Relaxed point defects in Ag5Ga6O12 (P-3m1)

Each is one defect in a periodic cell, named by the atoms that it adds and removes. Nearby atoms may have rearranged, and its site needn't be the most stable one. Unless it was free, the lattice is the bulk crystal's, which may come from another functional.

One O vacancy (Ag30Ga36O71), relaxed in r2SCAN:
137
Lattice="0 0 -18.4625 8.9184 5.149 -18.4625 8.9184 -5.149 18.4625" pbc="T T T"
O 7.424 4.284 -32.832
O 10.413 4.284 -32.832
Ga 7.431 2.635 -27.7
Ga 10.406 2.635 -27.7
O 5.946 3.433 -26.752
O 8.918 3.489 -26.661
Ag 8.918 3.455 -24.601
O 5.946 3.433 -22.516
O 8.918 3.422 -22.538
Ga 5.946 1.743 -21.574
Ga 11.891 1.743 -21.574
Ga 7.408 4.277 -21.574
Ga 2.972 1.717 -21.522
Ga 8.918 1.715 -21.522
O 7.446 2.565 -20.515
O 10.391 2.565 -20.515
Ag 2.972 0 -18.455
Ag 5.947 -0.001 -18.456
Ag 11.89 -0.001 -18.456
Ag 14.865 0 -18.455
Ag 4.458 2.575 -18.455
Ag 7.432 2.574 -18.455
Ag 10.405 2.574 -18.455
O 0 0 -16.359
O 2.972 -0.016 -16.395
O 5.945 0 -16.359
O 8.918 -0.017 -16.394
O 11.891 0 -16.359
O 14.865 -0.016 -16.395
O 4.472 2.583 -16.395
O 7.418 2.582 -16.395
O 10.419 2.582 -16.395
Ga 5.946 3.433 -15.39
Ga 1.509 0.872 -15.335
Ga 4.435 0.872 -15.337
Ga 7.455 0.87 -15.335
Ga 10.382 0.87 -15.335
Ga 13.402 0.872 -15.337
Ga 8.918 3.404 -15.337
O 4.449 -0.862 -14.369
O 7.439 -0.862 -14.363
O 10.398 -0.862 -14.363
O 13.388 -0.862 -14.369
O 5.944 1.727 -14.369
O 8.918 1.715 -14.394
O 11.893 1.727 -14.369
Ag 4.471 -0.858 -12.304
Ag 7.448 -0.867 -12.285
Ag 10.389 -0.867 -12.285
Ag 13.366 -0.858 -12.304
Ag 1.481 -0.848 -12.304
Ag 16.356 -0.848 -12.304
Ag 5.951 1.707 -12.304
Ag 11.886 1.707 -12.304
O 3.098 1.644 -10.265
O 14.739 1.644 -10.265
O 8.918 1.861 -10.265
O 4.538 -0.88 -10.246
O 7.516 -0.907 -10.161
O 10.321 -0.907 -10.161
O 13.299 -0.88 -10.246
O 1.466 -0.779 -10.246
O 16.371 -0.779 -10.246
O 6.004 1.659 -10.246
O 11.833 1.659 -10.246
Ga 8.918 0.218 -9.427
Ga 3.025 -0.031 -9.237
Ga 5.973 -0.016 -9.19
Ga 11.864 -0.016 -9.19
Ga 14.812 -0.031 -9.237
Ga 4.512 2.545 -9.237
Ga 13.325 2.545 -9.237
O 2.973 -1.716 -8.289
O 6 -1.739 -8.229
O 11.837 -1.739 -8.229
O 4.508 0.83 -8.198
O 7.479 0.822 -8.229
O 10.358 0.822 -8.229
O 13.329 0.83 -8.198
Ag 5.954 -1.737 -6.155
Ag 11.883 -1.737 -6.155
Ag 7.454 0.861 -6.155
Ag 10.383 0.861 -6.155
Ag 4.478 0.847 -6.138
Ag 13.359 0.847 -6.138
O 2.973 -1.716 -4.053
O 5.944 -1.727 -4.085
O 8.918 -1.716 -4.067
O 11.893 -1.727 -4.085
O 1.496 0.861 -4.085
O 4.45 0.863 -4.076
O 7.44 0.865 -4.085
O 10.397 0.865 -4.085
O 13.387 0.863 -4.076
O 16.341 0.861 -4.085
Ga 5.946 -3.432 -3.06
Ga 8.918 -3.407 -3.118
Ga 1.51 -0.872 -3.112
Ga 4.436 -0.872 -3.112
Ga 7.455 -0.871 -3.118
Ga 10.382 -0.871 -3.118
Ga 13.401 -0.872 -3.112
O 4.474 -2.582 -2.053
O 7.421 -2.581 -2.058
O 10.416 -2.581 -2.058
O 13.363 -2.582 -2.053
O 2.971 0.017 -2.053
O 5.947 -0.001 -2.091
O 8.918 0.013 -2.058
O 11.89 -0.001 -2.091
O 14.865 0.017 -2.053
Ag 8.918 -5.148 0.006
Ag 4.46 -2.574 0.008
Ag 7.434 -2.574 0.005
Ag 10.403 -2.574 0.005
Ag 8.918 -0.002 0.005
O 4.446 -2.566 2.067
O 7.447 -2.566 2.068
O 10.39 -2.566 2.068
Ga 7.41 -4.277 3.127
Ga 2.973 -1.716 3.072
Ga 5.946 -1.742 3.127
Ga 8.918 -1.716 3.078
Ga 11.89 -1.742 3.127
O 5.947 -3.432 4.068
O 8.918 -3.425 4.099
O 11.89 -3.432 4.068
Ag 8.918 -3.414 6.178
O 8.918 -3.336 8.301
Ga 7.244 -2.683 9.036
Ga 10.593 -2.683 9.036
Ga 8.918 -5.117 9.273
O 7.439 -4.232 10.234
O 10.397 -4.232 10.234
Ag 7.419 -4.274 12.307
Ag 10.418 -4.274 12.307
O 8.918 -5.147 16.371
